Relaxed crystal structures

KMoSbO5 (P21/c), relaxed in r2SCAN+rVV10:
{"group": "P2_1/c", "cell": {"a": 9.206, "b": 11.038, "c": 5.646, "beta": 107.84}, "sites": [["K", "4e", 0.1198, 0.1475, 0.0442], ["Mo", "4e", 0.2057, 0.5901, 0.0656], ["Sb", "4e", 0.4722, 0.1599, 0.7839], ["O", "4e", 0.0474, 0.647, 0.1345], ["O", "4e", 0.163, 0.5738, 0.7461], ["O", "4e", 0.2609, 0.0552, 0.7144], ["O", "4e", 0.3664, 0.2338, 0.4584], ["O", "4e", 0.3694, 0.6873, 0.1791]]}

K2MoO4 (C2/m), relaxed in r2SCAN+rVV10:
{"group": "C2/m", "cell": {"a": 12.26, "b": 5.97, "c": 7.413, "beta": 114.89}, "sites": [["K", "4i", 0.5086, 0, 0.2368], ["K", "4i", 0.1573, 0, 0.7465], ["Mo", "4i", 0.1733, 0, 0.2237], ["O", "4i", 0.3292, 0, 0.3837], ["O", "4i", 0.0825, 0, 0.3567], ["O", "8j", 0.1416, 0.2411, 0.072]]}

K2MoO2F4 (Cm), relaxed in r2SCAN+rVV10:
{"group": "Cm", "cell": {"a": 9.831, "b": 5.752, "c": 4.619, "beta": 90.25}, "sites": [["K", "2a", 0.333, 0, 0.7], ["K", "2a", 0.6606, 0, 0.314], ["Mo", "2a", 0.9908, 0, 0.0318], ["O", "4b", 0.9233, 0.2332, 0.2141], ["F", "2a", 0.166, 0, 0.2203], ["F", "2a", 0.8498, 0, 0.7402], ["F", "4b", 0.0877, 0.2287, 0.7639]]}

KTlMoO4 (C2/m), relaxed in r2SCAN+rVV10:
{"group": "C2/m", "cell": {"a": 12.924, "b": 5.934, "c": 7.879, "beta": 122.55}, "sites": [["K", "4i", 0.5241, 0, 0.2379], ["Tl", "4i", 0.1499, 0, 0.7446], ["Mo", "4i", 0.1985, 0, 0.2405], ["O", "4i", 0.3598, 0, 0.3625], ["O", "4i", 0.1541, 0, 0.4175], ["O", "8j", 0.1439, 0.2462, 0.0892]]}

RbKMoO4 (C2/m), relaxed in r2SCAN+rVV10:
{"group": "C2/m", "cell": {"a": 12.622, "b": 6.014, "c": 7.862, "beta": 119.63}, "sites": [["K", "4i", 0.5216, 0, 0.2369], ["Rb", "4i", 0.1421, 0, 0.7422], ["Mo", "4i", 0.1843, 0, 0.2229], ["O", "4i", 0.3457, 0, 0.3664], ["O", "4i", 0.1131, 0, 0.3686], ["O", "8j", 0.1403, 0.2397, 0.0733]]}

KMoF7 (R3), relaxed in r2SCAN+rVV10:
{"group": "R3", "cell": {"a": 7.067, "c": 8.294}, "sites": [["K", "3a", 0, 0, 0.55], ["Mo", "3a", 0, 0, -0.001], ["F", "3a", 0, 0, 0.2243], ["F", "9b", 0.2244, 0.279, 0.05], ["F", "9b", 0.218, 0.0408, 0.8435]]}

K3Mo2O7Br (P63/mmc), relaxed in r2SCAN+rVV10:
{"group": "P6_3/mmc", "cell": {"a": 5.857, "c": 17.047}, "sites": [["K", "2b", 0, 0, 0.25], ["K", "4f", "2/3", "1/3", 0.0637], ["Mo", "4f", "1/3", "2/3", 0.1397], ["O", "2c", "1/3", "2/3", 0.25], ["O", "12k", 0.1748, 0.3496, 0.1015], ["Br", "2d", "2/3", "1/3", 0.25]]}

K2NaMoO3F3 (R3), relaxed in r2SCAN+rVV10:
{"group": "R3", "cell": {"a": 5.861, "c": 14.506}, "sites": [["K", "3a", 0, 0, 0.26], ["K", "3a", 0, 0, 0.7614], ["Na", "3a", 0, 0, 0.5049], ["Mo", "3a", 0, 0, 0.0207], ["O", "9b", 0.1456, 0.3095, 0.0741], ["F", "9b", 0.8609, 0.702, 0.9205]]}

K2ZnMo2O8 (P-4), relaxed in r2SCAN+rVV10:
{"group": "P-4", "cell": {"a": 5.588, "c": 7.333}, "sites": [["K", "2g", 0, 0.5, 0.7161], ["Zn", "1a", 0, 0, 0], ["Mo", "2g", 0, 0.5, 0.2429], ["O", "4h", 0.1547, 0.2789, 0.1044], ["O", "4h", 0.1989, 0.6512, 0.3819]]}

K2BaMo2O8 (R-3m), relaxed in r2SCAN+rVV10:
{"group": "R-3m", "cell": {"a": 5.931, "c": 21.32}, "sites": [["Ba", "3a", 0, 0, 0], ["K", "6c", 0, 0, 0.1969], ["Mo", "6c", 0, 0, 0.4048], ["O", "6c", 0, 0, 0.3219], ["O", "18h", 0.3256, 0.1628, 0.4315]]}

K2BaMo2O8 (R3m), relaxed in r2SCAN+rVV10:
{"group": "R3m", "cell": {"a": 5.913, "c": 21.237}, "sites": [["K", "3a", 0, 0, 0], ["Ba", "3a", 0, 0, 0.198], ["K", "3a", 0, 0, 0.7987], ["Mo", "3a", 0, 0, 0.4053], ["O", "3a", 0, 0, 0.3219], ["O", "9b", 0.3234, 0.1617, 0.4343], ["Mo", "3a", 0, 0, 0.5954], ["O", "3a", 0, 0, 0.6779], ["O", "9b", 0.6762, 0.8381, 0.5659]]}

K2SrMo2O8 (R-3m), relaxed in r2SCAN+rVV10:
{"group": "R-3m", "cell": {"a": 5.886, "c": 20.91}, "sites": [["Sr", "3a", 0, 0, 0], ["K", "6c", 0, 0, 0.1933], ["Mo", "6c", 0, 0, 0.3997], ["O", "6c", 0, 0, 0.3158], ["O", "18h", 0.3296, 0.1648, 0.4263]]}

K3NaMo2O8 (P-3m1), relaxed in r2SCAN+rVV10:
{"group": "P-3m1", "cell": {"a": 5.929, "c": 7.568}, "sites": [["Na", "1a", 0, 0, 0], ["K", "1b", 0, 0, 0.5], ["K", "2d", "1/3", "2/3", 0.8525], ["Mo", "2d", "1/3", "2/3", 0.2885], ["O", "2d", "1/3", "2/3", 0.5207], ["O", "6i", 0.1734, 0.3468, 0.201]]}
